Relaxed structures from a DFT study of an ordered monolayer of the carboxylic acid C13H10O2 (R-COOH → RCOO* + H*, R = biphenyl-4-yl, H* on a surface anion) on bare anatase TiO2(101)

They can include metastable forms, forms that only their symmetry keeps from distorting, and reference structures, such as a clean host or a free molecule. Many lattices were held, and may come from another functional. Learned potentials proposed many of the starting structures, and made any amorphous part.

A slab (26 C, 20 H, 36 O and 16 Ti atoms), relaxed in rev-vdW-DF2 with the first 12 atoms held:
98
Lattice="1.8875 5.1237 0 -7.5501 0 0 0 0 42" pbc="T T F"
O -3.777 1.525 1
O -0.002 1.525 1
O -5.664 3.627 1.66
O -1.889 3.627 1.66
Ti -3.776 3.12 1.878
Ti -0.001 3.12 1.878
Ti -3.777 0.345 2.408
Ti -0.002 0.345 2.408
O -3.777 5.083 2.402
O -0.002 5.083 2.402
O -3.776 2.171 3.378
O -0.001 2.171 3.378
O -5.665 5.035 4.478
O -1.89 5.034 4.48
Ti -3.779 1.646 5.32
Ti -0.003 1.651 5.325
O -5.665 2.067 5.396
O -1.892 2.067 5.397
O -3.779 3.566 5.981
O -0.004 3.565 5.98
Ti -5.665 3.933 6.069
Ti -1.893 3.926 6.082
O -3.779 0.632 6.889
O -0.006 0.631 6.889
O -5.675 3.551 8.036
O -1.898 3.552 8.041
Ti -3.784 0.233 8.81
Ti -0.009 0.235 8.825
O -5.671 0.626 8.929
O -1.897 0.631 8.931
O -3.786 2.111 9.536
O -0.011 2.106 9.546
Ti -5.67 2.493 9.645
Ti -1.898 2.479 9.674
O -5.67 4.311 10.412
O -1.877 4.318 10.414
O -5.677 2.118 11.589
O -1.924 2.133 11.611
Ti -1.901 4.025 12.333
Ti -5.654 4.01 12.368
O -3.771 4.394 12.443
O 0.002 4.408 12.464
O -3.778 0.713 13.194
O 0.009 0.724 13.17
Ti -5.666 1.199 13.223
Ti -1.888 1.137 13.258
O -5.609 2.929 13.926
O -1.846 2.935 13.939
H -1.259 3.294 14.812
H -4.763 3.369 15.015
O -1.815 0.556 15.213
O -5.624 0.529 15.257
O -4.28 3.553 15.934
O -0.623 3.635 15.905
C -3.795 4.753 16.128
C -0.062 4.762 16.092
H -1.388 2.026 17.313
H -5.193 2.001 17.356
C -3.344 4.981 17.522
C 0.429 5.007 17.479
H 0.498 2.913 17.925
C -5.074 1.15 18.029
C -1.285 1.172 17.986
H -3.25 2.885 17.98
C 0.627 3.914 18.327
C -3.14 3.891 18.374
C -0.989 1.351 19.337
C -4.775 1.336 19.376
H -0.874 2.361 19.726
C -2.817 4.086 19.708
C 0.954 4.099 19.662
H -4.667 2.348 19.76
C -4.586 0.252 20.246
C -0.811 0.264 20.203
H 1.059 3.232 20.316
H -2.707 3.22 20.364
C -0.553 0.435 21.647
C -4.325 0.431 21.688
H -4.815 3.924 21.783
H -1.032 3.923 21.831
H -5.686 2.087 21.923
H -1.913 2.089 21.888
C -5.388 4.664 22.342
C -4.963 1.441 22.421
C -1.19 1.442 22.384
C -1.608 4.663 22.387
C -5.22 4.761 23.72
C -4.806 1.535 23.802
C -1.031 1.533 23.765
C -1.443 4.764 23.766
H -4.51 4.103 24.22
H -1.607 2.273 24.319
H -0.736 4.106 24.27
C -0.218 0.628 24.443
H -5.383 2.276 24.353
C -3.994 0.632 24.484
H -0.092 0.7 25.527
H -3.871 0.707 25.568

A slab (26 C, 20 H, 36 O and 16 Ti atoms), relaxed in rev-vdW-DF2 with the first 12 atoms held:
98
Lattice="1.8875 5.1237 0 -7.5501 0 0 0 0 42" pbc="T T F"
O -3.777 1.525 1
O -0.002 1.525 1
O -5.664 3.627 1.66
O -1.889 3.627 1.66
Ti -3.776 3.12 1.878
Ti -0.001 3.12 1.878
Ti -3.777 0.345 2.408
Ti -0.002 0.345 2.408
O -3.777 5.083 2.402
O -0.002 5.083 2.402
O -3.776 2.171 3.378
O -0.001 2.171 3.378
O -5.667 5.034 4.481
O -1.889 5.036 4.477
Ti -0.001 1.647 5.332
Ti -3.782 1.658 5.32
O -5.666 2.068 5.398
O -1.892 2.072 5.39
O -3.781 3.569 5.971
O -0.004 3.565 5.991
Ti -5.668 3.94 6.079
Ti -1.891 3.931 6.061
O -3.775 0.634 6.886
O -0.008 0.629 6.891
O -1.921 3.547 8.031
O -5.652 3.553 8.05
Ti -3.792 0.242 8.803
Ti -0.002 0.212 8.849
O -5.668 0.626 8.937
O -1.897 0.616 8.93
O -0.009 2.115 9.496
O -3.785 2.093 9.575
Ti -1.888 2.472 9.628
Ti -5.675 2.493 9.678
O -5.663 4.319 10.445
O -1.878 4.298 10.393
O -5.778 2.115 11.591
O -1.822 2.148 11.602
Ti -1.881 4.018 12.288
Ti -5.649 3.948 12.44
O -3.771 4.293 12.512
O 0.003 4.394 12.512
O -3.787 0.8 12.72
Ti -5.694 1.131 13.219
Ti -1.97 1.109 13.181
O -0.006 0.642 13.316
O -5.709 2.849 13.951
O -1.746 2.911 13.973
H -1.187 2.983 14.803
O -4.963 0.501 15.003
O -2.686 0.692 15.087
H -5.896 3.443 15.357
C -3.841 0.533 15.622
O -5.9 3.74 16.341
O -0.421 2.807 16.389
C 0.552 3.327 16.96
H -3.575 3.982 16.965
C -3.932 0.377 17.093
H -2.413 1.847 17.507
C -2.961 4.591 17.631
C -3.155 1.171 17.941
H -7.409 0.01 18.379
C 0.601 3.528 18.434
H -0.787 1.936 18.814
C -3.084 4.472 19.008
C 1.41 4.506 19.021
C -3.36 1.106 19.318
C -0.165 2.707 19.264
H -3.777 3.738 19.419
C -4.275 0.201 19.878
H -2.761 1.734 19.979
C 1.423 4.684 20.404
C -0.121 2.866 20.641
H -7.353 0.311 20.841
C 0.635 3.882 21.244
C -4.48 0.115 21.34
H -0.722 2.214 21.271
H -2.652 3.092 21.359
H -4.562 2.247 21.686
C -2.697 3.991 21.969
C -4.554 1.258 22.149
H -1.455 1.127 22.576
C 0.568 4.102 22.708
C -1.389 0.271 23.247
H 0.559 2.007 23.215
C -2.794 3.876 23.352
C -4.664 1.143 23.536
C 0.527 3.024 23.603
H -2.82 2.887 23.807
H -4.721 2.045 24.144
C -2.83 5.018 24.148
C -1.457 0.478 24.624
H -1.54 1.494 25.011
C 0.5 3.226 24.982
H -2.893 4.936 25.236
C 0.457 4.519 25.503
H 0.52 2.363 25.652
H 0.425 4.683 26.583

A slab (26 C, 20 H, 36 O and 16 Ti atoms), relaxed in rev-vdW-DF2 with the first 12 atoms held:
98
Lattice="1.8875 5.1237 0 -7.5501 0 0 0 0 42" pbc="T T F"
O -3.777 1.525 1
O -0.002 1.525 1
O -5.664 3.627 1.66
O -1.889 3.627 1.66
Ti -3.776 3.12 1.878
Ti -0.001 3.12 1.878
Ti -3.777 0.345 2.408
Ti -0.002 0.345 2.408
O -3.777 5.083 2.402
O -0.002 5.083 2.402
O -3.776 2.171 3.378
O -0.001 2.171 3.378
O -5.663 5.034 4.474
O -1.889 5.034 4.475
Ti -3.777 1.652 5.328
Ti -0.002 1.652 5.327
O -5.665 2.067 5.394
O -1.89 2.068 5.392
O -3.777 3.565 5.979
O -0.003 3.565 5.976
Ti -5.664 3.935 6.063
Ti -1.889 3.936 6.063
O -3.775 0.625 6.886
O -0.007 0.627 6.885
O -5.673 3.543 8.029
O -1.895 3.541 8.033
Ti -3.784 0.219 8.832
Ti -0.009 0.223 8.83
O -5.67 0.619 8.918
O -1.895 0.615 8.929
O -3.784 2.097 9.53
O -0.01 2.098 9.536
Ti -5.671 2.485 9.631
Ti -1.898 2.484 9.636
O -5.655 4.297 10.409
O -1.894 4.294 10.415
O -5.676 2.092 11.577
O -1.915 2.092 11.589
Ti -5.656 3.991 12.379
Ti -1.88 3.977 12.384
O 0 4.378 12.435
O -3.767 4.372 12.46
O -3.778 0.693 13.212
O 0.006 0.692 13.21
Ti -5.676 1.156 13.185
Ti -1.9 1.152 13.203
O -5.636 2.907 13.898
O -1.823 2.881 13.932
H -0.916 3.235 14.968
H -4.834 2.825 15.082
O -1.86 0.424 15.24
O -5.594 0.63 15.377
O -0.385 3.403 15.874
O -4.527 2.52 16.04
C -0.003 4.635 16.095
C -5.077 1.344 16.274
H -1.522 1.912 17.268
C 0.318 4.901 17.518
H -4.489 4.414 17.557
C -5.066 0.988 17.715
C -1.481 1.09 17.986
H 0.394 2.822 18.084
H -3.721 2.593 18.191
C -3.929 5.055 18.24
C 0.398 3.85 18.441
C -4.348 1.804 18.596
C -1.422 1.338 19.352
C -4 4.873 19.623
H -1.434 2.378 19.675
C 0.472 4.108 19.802
C -4.421 1.613 19.964
H -4.64 4.09 20.02
C -1.428 0.302 20.301
C -5.226 0.609 20.514
H 0.546 3.255 20.48
H -3.819 2.233 20.627
H -1.439 2.743 21.567
C -1.467 0.581 21.755
C -5.38 0.533 21.984
H -3.464 3.508 22.134
H -5.429 2.676 22.219
C -1.472 1.894 22.252
H 0.349 3.635 22.385
C -5.463 1.717 22.735
C -3.558 4.445 22.679
C 0.363 4.672 22.707
C -1.52 2.154 23.618
H -1.517 3.186 23.956
C -5.615 1.69 24.118
C -3.684 4.416 24.068
C 0.306 4.932 24.074
C -1.581 1.118 24.543
H -3.701 3.454 24.581
H -5.709 2.627 24.666
C -5.66 0.474 24.797
H 0.261 4.1 24.78
H -1.622 1.328 25.615
H -5.773 0.448 25.883

A slab (26 C, 20 H, 52 O and 24 Ti atoms), relaxed in rev-vdW-DF2 with the first 18 atoms held:
122
Lattice="-9.4376 5.1237 0 -1.8875 -5.1237 0 0 0 42" pbc="T T F"
O -1.889 -3.598 1
O -7.552 1.525 1
O -3.777 1.525 1
O -7.552 -1.496 1.66
O -3.777 -1.496 1.66
O -9.44 3.627 1.66
Ti -5.664 -2.004 1.878
Ti -1.889 -2.004 1.878
Ti -7.551 3.12 1.878
Ti -1.89 -4.779 2.408
O -9.439 -0.04 2.402
O -5.664 -0.04 2.402
O -1.889 -0.04 2.402
Ti -7.552 0.345 2.408
Ti -3.777 0.345 2.408
O -5.664 -2.953 3.378
O -1.889 -2.953 3.378
O -7.552 2.171 3.378
O -7.554 -0.091 4.479
O -3.778 -0.091 4.469
O -9.437 5.032 4.48
Ti -1.882 -3.478 5.341
Ti -7.556 1.646 5.335
Ti -3.786 1.659 5.315
O -3.778 -3.06 5.387
O -9.44 2.069 5.394
O -5.667 2.063 5.4
O -5.668 -1.56 5.97
O -1.888 -1.56 5.982
Ti -3.776 -1.202 6.043
O -7.553 3.563 5.986
Ti -7.558 -1.183 6.074
Ti -9.438 3.944 6.066
O -1.888 -4.502 6.895
O -7.564 0.625 6.891
O -3.776 0.622 6.877
O -7.545 -1.58 8.042
O -3.787 -1.597 8.013
O -9.433 3.538 8.047
Ti -3.799 0.236 8.783
Ti -1.88 -4.931 8.875
Ti -7.557 0.211 8.859
O -5.666 0.627 8.911
O -1.898 0.598 8.92
O -9.441 0.592 8.96
O -1.886 -3.034 9.509
O -7.561 2.103 9.527
O -5.665 -3.048 9.567
Ti -3.77 -2.675 9.593
Ti -9.44 2.492 9.644
Ti -5.671 2.495 9.655
O -3.812 -0.853 10.366
O -7.525 -0.822 10.432
O -9.482 4.28 10.453
O -3.656 -3.019 11.586
O -9.455 2.068 11.606
O -5.75 2.1 11.574
Ti -3.838 -1.134 12.237
Ti -7.574 -1.218 12.449
O -5.673 -0.866 12.509
O -9.471 -0.81 12.455
O -1.914 -0.823 12.523
Ti -9.461 3.889 12.507
O -3.79 0.755 12.702
Ti -1.94 1.047 13.131
O -7.537 0.651 13.2
Ti -9.443 1.077 13.166
Ti -5.66 1.143 13.197
O -1.934 -4.5 13.285
O -3.831 -2.245 13.968
O -9.508 2.775 14.008
O -5.681 2.818 13.953
H -4.548 -2.12 14.62
O -4.928 0.468 15.021
O -9.343 0.206 15.093
O -2.649 0.558 15.06
C -3.785 0.218 15.544
H -10.015 2.354 15.561
C -9.741 0.59 16.211
H -6.624 3.372 16.226
O -10.147 1.831 16.431
H -5.957 -0.769 16.808
C -3.806 -0.573 16.807
H -1.665 -0.575 17.049
C -7.15 3.558 17.168
C -5.028 -1.045 17.314
C -9.749 -0.363 17.334
C -2.617 -0.932 17.45
H -6.523 1.718 18.062
C -7.118 2.626 18.196
C -5.052 -1.872 18.431
C -10.452 -0.131 18.523
C -2.647 -1.763 18.564
H -11.027 0.79 18.643
H -6.018 -2.216 18.808
H -1.697 -2.05 19.018
C -3.86 -2.263 19.075
H -7.299 0.154 19.227
C -7.82 2.841 19.402
C -8.558 4.035 19.532
H -3.934 1.079 19.787
C -3.885 -3.17 20.246
C -7.436 0.503 20.253
H -9.138 4.229 20.438
C -3.097 1.107 20.49
C -7.753 1.852 20.502
H -1.945 -2.563 21.011
H -7.083 -1.459 21.08
C -2.806 -3.22 21.151
C -7.326 -0.415 21.297
C -3.124 0.26 21.596
H -3.99 -0.387 21.755
C -7.973 2.242 21.837
H -8.187 3.288 22.069
C -2.825 -4.079 22.249
C -2.043 0.221 22.48
C -7.546 -0.011 22.616
H -1.971 -4.095 22.932
C -7.874 1.322 22.88
H -2.062 -0.452 23.341
H -7.462 -0.732 23.432
H -8.036 1.653 23.909

A slab (26 C, 20 H, 52 O and 24 Ti atoms), relaxed in rev-vdW-DF2 with the first 18 atoms held:
122
Lattice="-5.6626 -5.1237 0 5.6626 -5.1237 0 0 0 42" pbc="T T F"
O -0.002 -8.722 1
O -1.889 -3.598 1
O 1.886 -3.598 1
O -1.889 -6.62 1.66
O 1.886 -6.62 1.66
O -0.002 -1.496 1.66
Ti -0.001 -7.128 1.878
Ti -1.889 -2.004 1.878
Ti 1.886 -2.004 1.878
Ti -0.002 -9.903 2.408
O -3.777 -5.164 2.402
O -0.002 -5.164 2.402
O 3.773 -5.164 2.402
Ti -1.89 -4.779 2.408
Ti 1.885 -4.779 2.408
O -0.001 -8.077 3.378
O -1.889 -2.953 3.378
O 1.886 -2.953 3.378
O -1.889 -5.208 4.468
O 1.887 -5.216 4.482
O -0.004 -0.09 4.478
Ti -0.001 -8.601 5.333
Ti 1.883 -3.484 5.33
Ti -1.89 -3.45 5.327
O -1.891 -8.18 5.393
O 1.884 -8.178 5.397
O -0.002 -3.055 5.396
O -3.777 -6.68 5.974
O -0.003 -6.68 5.976
O 3.772 -6.682 5.981
Ti -1.892 -6.306 6.025
Ti 1.879 -6.312 6.083
Ti 0.005 -1.184 6.068
O 0.003 -9.625 6.891
O -1.895 -4.491 6.882
O 1.876 -4.501 6.894
O -1.889 -6.694 8.002
O -0.006 -1.591 8.039
O 1.887 -6.716 8.051
Ti -1.893 -4.867 8.813
Ti 1.875 -4.94 8.846
Ti 0 -10.053 8.851
O -3.781 -4.518 8.943
O -0.006 -4.52 8.935
O 3.768 -4.517 8.912
O -0.006 -8.153 9.517
Ti -1.896 -7.764 9.528
O 1.884 -3.028 9.512
O -1.893 -3.037 9.556
Ti 1.869 -7.78 9.698
Ti 0.009 -2.642 9.655
O -1.903 -5.964 10.396
O 1.884 -5.964 10.44
O -0.02 -0.845 10.428
O -1.883 -8.164 11.505
O 1.849 -8.183 11.627
O 0.042 -3.068 11.595
Ti -1.906 -6.217 12.314
Ti 1.845 -6.364 12.425
O -0.012 -5.959 12.436
O -3.794 -5.935 12.446
O 3.757 -5.938 12.446
Ti 0.001 -1.237 12.442
Ti 3.758 -4.032 12.969
O -1.892 -4.454 13.095
O -0.054 -9.603 13.226
O 1.906 -4.495 13.24
Ti 0.016 -3.992 13.243
Ti -3.811 -4.031 13.324
O -1.948 -7.474 13.939
O 1.839 -7.418 14.005
O -0.015 -2.309 13.958
H -2.478 -7.178 14.788
O -3.765 -4.863 15.083
O -0.068 -4.882 15.101
H 1.255 -6.869 15.335
H -0.365 -9.178 15.726
O -3.28 -6.833 16.047
C -3.956 -5.775 15.988
O 0.843 -6.596 16.249
C 0.062 -5.541 16.156
H -1.505 -3.402 16.398
C -0.348 -9.655 16.707
C -5.003 -5.464 16.999
C -1.475 -3.993 17.316
C -0.683 -5.153 17.364
H 3.605 -3.441 17.426
C 4.369 -4.187 17.668
H -2.86 -2.731 18.346
C 0.702 -0.931 18.268
C -2.223 -3.616 18.422
C -0.655 -5.928 18.535
H 1.482 -1.662 18.49
H -0.045 -6.833 18.572
H 1.777 -4.165 18.75
C 4.446 -4.726 18.965
C -0.212 -0.548 19.244
C -1.398 -5.536 19.642
C -2.191 -4.37 19.612
C 2.169 -4.007 19.759
C 3.522 -4.273 20.028
H 2.697 -6.953 20.247
H -0.151 -0.99 20.243
H 0.258 -3.396 20.546
H -1.334 -6.133 20.555
C -2.939 -3.927 20.809
C 1.312 -3.576 20.773
C 2.399 -7.693 20.993
C 3.994 -4.085 21.34
H -0.614 -9.382 21.561
H -3.115 -5.905 21.684
C -3.318 -4.839 21.812
C 1.73 -7.261 22.138
C 1.792 -3.392 22.072
H 1.502 -6.2 22.257
C 3.139 -3.645 22.35
H 1.116 -3.058 22.864
C -3.979 -4.406 22.961
C 1.377 -8.177 23.132
H 3.53 -3.496 23.361
H -4.267 -5.135 23.724
H 0.862 -7.837 24.034

A slab (26 C, 20 H, 52 O and 24 Ti atoms), relaxed in rev-vdW-DF2 with the first 18 atoms held:
122
Lattice="-5.6626 -5.1237 0 5.6626 -5.1237 0 0 0 42" pbc="T T F"
O -0.002 -8.722 1
O -1.889 -3.598 1
O 1.886 -3.598 1
O -1.889 -6.62 1.66
O 1.886 -6.62 1.66
O -0.002 -1.496 1.66
Ti -0.001 -7.128 1.878
Ti -1.889 -2.004 1.878
Ti 1.886 -2.004 1.878
Ti -0.002 -9.903 2.408
O -3.777 -5.164 2.402
O -0.002 -5.164 2.402
O 3.773 -5.164 2.402
Ti -1.89 -4.779 2.408
Ti 1.885 -4.779 2.408
O -0.001 -8.077 3.378
O -1.889 -2.953 3.378
O 1.886 -2.953 3.378
O -1.888 -5.212 4.478
O 1.882 -5.213 4.48
O -0.003 -0.084 4.477
Ti -0.001 -8.589 5.331
Ti -1.894 -3.464 5.32
Ti 1.885 -3.476 5.333
O -1.89 -8.173 5.393
O 1.884 -8.174 5.395
O -0.005 -3.053 5.398
O -3.777 -6.679 5.981
O -0.003 -6.679 5.986
O 3.77 -6.679 5.977
Ti -1.893 -6.312 6.064
Ti 1.885 -6.303 6.078
Ti -0.003 -1.184 6.06
O -0.002 -9.611 6.892
O -1.903 -4.491 6.885
O 1.896 -4.496 6.888
O -1.885 -6.693 8.048
O -0.011 -1.571 8.016
O 1.879 -6.701 8.054
Ti 0.004 -10.011 8.835
Ti -1.899 -4.874 8.808
Ti 1.883 -4.911 8.858
O -3.784 -4.485 8.941
O -0.008 -4.512 8.909
O 3.78 -4.489 8.944
O -1.889 -3.014 9.531
O 1.882 -3.01 9.49
O -0.006 -8.146 9.602
Ti -1.9 -7.76 9.644
Ti -0.001 -2.641 9.597
Ti 1.883 -7.734 9.688
O -1.894 -5.91 10.424
O 1.888 -5.916 10.442
O 0.004 -0.859 10.388
O -2.03 -8.087 11.609
O 1.959 -8.099 11.618
O 0.054 -3.064 11.566
Ti -1.889 -6.189 12.321
Ti 0.043 -1.21 12.347
O 0.006 -5.866 12.441
Ti 1.869 -6.311 12.48
O -3.769 -5.943 12.537
O 3.77 -5.891 12.481
O 0.018 -9.485 12.717
Ti 3.854 -4.058 13.116
O -1.925 -4.416 13.193
Ti -3.826 -3.955 13.25
Ti 0.003 -3.936 13.221
O 1.922 -4.449 13.425
O -0.027 -2.258 13.916
O -1.781 -7.355 13.967
O 1.827 -7.385 13.991
H -1.15 -7.102 14.668
O 4.49 -4.635 15.007
O -4.558 -4.656 15.099
O -0.239 -4.946 15.151
H 2.042 -4.535 15.262
C -0.053 -10.117 15.526
H -1.897 -1.773 16.004
C 0.523 -5.309 16.073
O 1.786 -4.918 16.156
H -1.999 -6.165 16.431
C -0.139 -0.746 16.727
C -1.175 -1.686 16.82
C -1.297 -6.608 17.145
C 0.057 -6.233 17.117
H -4.042 -5.062 17.671
C -4.862 -5.78 17.76
C -1.262 -2.514 17.934
C 0.947 -6.796 18.043
H 2.004 -6.535 17.998
H -2.075 -3.243 17.983
C -1.746 -7.52 18.09
H 2.859 -2.661 18.101
C 0.677 -1.453 18.896
C 0.486 -7.695 18.997
H 2.59 -4.548 18.97
C -0.359 -2.4 19.01
C -0.873 -8.061 19.055
H -1.531 -4.865 19.213
H 1.2 -8.138 19.696
H 1.411 -1.352 19.699
C 3.095 -4.566 19.939
C -1.391 -8.941 20.123
C -1.175 -4.478 20.17
C -0.515 -3.235 20.223
H 1.641 -5.891 20.811
C 2.569 -5.338 20.972
H -1.859 -6.217 21.247
C -1.352 -5.251 21.318
C -0.753 -9.003 21.378
C -0.03 -2.803 21.471
H 0.145 -8.409 21.561
H 0.458 -1.829 21.554
C 3.21 -5.387 22.211
C 4.384 -4.657 22.409
C -0.864 -4.804 22.549
C -0.199 -3.578 22.617
H 2.795 -5.992 23.021
H -1 -5.411 23.447
H 4.891 -4.683 23.377
H 0.185 -3.216 23.573

A slab (13 C, 10 H, 34 O and 16 Ti atoms), relaxed in rev-vdW-DF2 with the first 12 atoms held:
73
Lattice="1.8875 5.1237 0 -7.5501 0 0 0 0 42" pbc="T T F"
O -3.777 1.525 1
O -0.002 1.525 1
O -5.664 3.627 1.66
O -1.889 3.627 1.66
Ti -3.776 3.12 1.878
Ti -0.001 3.12 1.878
Ti -3.777 0.345 2.408
Ti -0.002 0.345 2.408
O -3.777 5.083 2.402
O -0.002 5.083 2.402
O -3.776 2.171 3.378
O -0.001 2.171 3.378
O -5.666 5.032 4.484
O -1.887 5.036 4.476
Ti 0 1.644 5.334
Ti -3.785 1.662 5.312
O -5.667 2.067 5.401
O -1.892 2.073 5.389
O -3.781 3.569 5.969
O -0.002 3.564 5.995
Ti -5.668 3.942 6.086
Ti -1.889 3.926 6.058
O -3.78 0.637 6.882
O -0.014 0.627 6.893
O -1.92 3.55 8.022
O -5.639 3.554 8.062
Ti -3.806 0.26 8.782
Ti 0.001 0.214 8.862
O -5.672 0.64 8.936
O -1.904 0.621 8.929
O -0.005 2.126 9.483
O -3.789 2.092 9.603
Ti -1.885 2.468 9.616
Ti -5.678 2.515 9.699
O -1.93 4.303 10.368
O -5.678 4.326 10.455
O -5.808 2.134 11.633
O -1.753 2.15 11.587
Ti -1.963 4.068 12.237
Ti -5.695 3.938 12.501
O -3.815 4.332 12.499
O -0.03 4.379 12.521
O -3.811 0.811 12.729
Ti -1.923 1.108 13.143
Ti -5.676 1.177 13.273
O -0.023 0.681 13.356
O -1.983 2.953 13.927
O -5.665 2.859 14.005
H -2.675 3.067 14.609
O -2.615 0.652 15.021
O -4.88 0.445 15.095
C -3.698 0.158 15.502
H 0.395 3.844 15.985
C -0.43 3.56 16.642
C -1.654 4.243 16.553
C -2.734 3.827 17.346
H -3.696 4.342 17.261
H 0.641 1.917 17.49
C -0.299 2.475 17.496
C -2.577 2.769 18.238
C -1.358 2.065 18.329
H -3.414 2.496 18.885
C -1.181 0.942 19.276
H -3.28 0.405 19.363
H -6.581 1.177 19.433
C -2.277 0.193 19.741
C 0.1 0.592 19.745
C -0.214 4.264 20.637
C -5.385 4.657 20.634
H -1.079 3.686 20.969
H -4.38 4.412 20.988
C 1.064 3.926 21.087
H -6.352 3.098 21.786

A slab (13 C, 10 H, 34 O and 16 Ti atoms), relaxed in rev-vdW-DF2 with the first 12 atoms held:
73
Lattice="1.8875 5.1237 0 -7.5501 0 0 0 0 42" pbc="T T F"
O -3.777 1.525 1
O -0.002 1.525 1
O -5.664 3.627 1.66
O -1.889 3.627 1.66
Ti -3.776 3.12 1.878
Ti -0.001 3.12 1.878
Ti -3.777 0.345 2.408
Ti -0.002 0.345 2.408
O -3.777 5.083 2.402
O -0.002 5.083 2.402
O -3.776 2.171 3.378
O -0.001 2.171 3.378
O -5.663 5.035 4.47
O -1.889 5.031 4.485
Ti -3.776 1.633 5.329
Ti -0.007 1.668 5.329
O -5.665 2.065 5.393
O -1.893 2.064 5.399
O -3.779 3.566 5.982
O -0.003 3.562 5.974
Ti -5.658 3.941 6.029
Ti -1.897 3.929 6.092
O -3.777 0.621 6.898
O -0.012 0.625 6.885
O -5.674 3.542 8.012
O -1.887 3.528 8.048
Ti -3.779 0.167 8.846
Ti -0.023 0.238 8.824
O -5.671 0.602 8.918
O -1.9 0.586 8.953
O -3.781 2.09 9.513
O -0.01 2.083 9.532
Ti -5.655 2.477 9.544
Ti -1.91 2.454 9.718
O -5.674 4.274 10.415
O -1.915 4.267 10.443
O -5.638 2.065 11.519
O -1.915 2.034 11.618
Ti -5.732 3.983 12.348
Ti -1.909 3.85 12.436
O -3.799 4.29 12.465
O -0.023 4.273 12.462
Ti -5.651 1.081 12.996
O -3.821 0.625 13.224
O 0.007 0.617 13.187
Ti -1.926 1.098 13.376
O -5.734 2.745 13.946
O -1.913 2.808 13.978
H -6.305 3.056 14.817
O -1.923 0.262 15.134
C -0.332 4.34 15.847
O 0.408 3.317 15.895
H -4.02 1.275 16.048
C -4.294 0.403 16.648
C -1.571 4.397 16.653
C -5.443 0.43 17.437
H -6.067 1.329 17.441
H -1.266 2.417 17.427
C -1.913 3.293 17.444
H -0.642 0.454 17.736
C -3.05 3.326 18.234
C -3.891 4.455 18.253
C 1.276 5.09 18.713
H -3.316 2.454 18.833
C -5.089 4.454 19.118
H -2.677 0.391 19.166
C 0.135 5.048 19.513
C -5.081 3.783 20.355
H -4.163 3.303 20.702
C 0.156 4.375 20.736
C 1.33 3.745 21.156
H -0.743 4.336 21.355
H -6.192 3.221 22.113

A slab (13 C, 10 H, 34 O and 16 Ti atoms), relaxed in rev-vdW-DF2 with the first 12 atoms held:
73
Lattice="1.8875 5.1237 0 -7.5501 0 0 0 0 42" pbc="T T F"
O -3.777 1.525 1
O -0.002 1.525 1
O -5.664 3.627 1.66
O -1.889 3.627 1.66
Ti -3.776 3.12 1.878
Ti -0.001 3.12 1.878
Ti -3.777 0.345 2.408
Ti -0.002 0.345 2.408
O -3.777 5.083 2.402
O -0.002 5.083 2.402
O -3.776 2.171 3.378
O -0.001 2.171 3.378
O -5.67 5.032 4.482
O -1.886 5.036 4.476
Ti -3.78 1.649 5.323
Ti -0.003 1.655 5.323
O -5.668 2.069 5.396
O -1.89 2.069 5.394
O -3.782 3.569 5.967
O -0.002 3.563 5.995
Ti -5.664 3.935 6.073
Ti -1.894 3.932 6.072
O -3.787 0.636 6.887
O 0 0.628 6.887
O -1.925 3.547 8.018
O -5.641 3.558 8.065
Ti -3.789 0.226 8.822
Ti -0.004 0.243 8.814
O -5.67 0.644 8.946
O -1.899 0.615 8.917
O -0.003 2.128 9.476
O -3.791 2.09 9.602
Ti -1.898 2.476 9.638
Ti -5.675 2.497 9.683
O -1.909 4.286 10.38
O -5.654 4.351 10.449
O -1.772 2.105 11.555
O -5.806 2.181 11.653
Ti -1.851 3.949 12.329
Ti -5.698 4.049 12.357
O 0.008 4.343 12.516
O -3.784 4.374 12.491
O -3.775 0.796 12.739
Ti -5.586 1.071 13.191
Ti -1.913 1.211 13.249
O -0.001 0.681 13.329
O -1.938 2.915 13.886
O -5.571 2.903 14.036
H -4.886 3.111 14.702
O -2.659 0.517 15.038
O -4.932 0.472 15.074
C -3.774 0.079 15.488
H 0.217 3.666 16.025
C -1.827 4.14 16.519
C -0.637 3.409 16.655
H -3.882 4.33 17.167
C -2.948 3.769 17.275
H 0.343 1.736 17.55
C -0.575 2.326 17.517
C -2.866 2.707 18.172
C -1.678 1.96 18.313
H -3.737 2.47 18.789
H -3.698 0.413 19.337
C -1.573 0.838 19.273
H -6.966 0.966 19.47
C -2.712 0.148 19.726
C -0.319 0.426 19.765
C -0.715 4.212 20.624
C -5.871 4.484 20.657
H -1.614 3.679 20.944
H -4.885 4.19 21.027
C 0.537 3.807 21.091
H 0.62 2.971 21.789
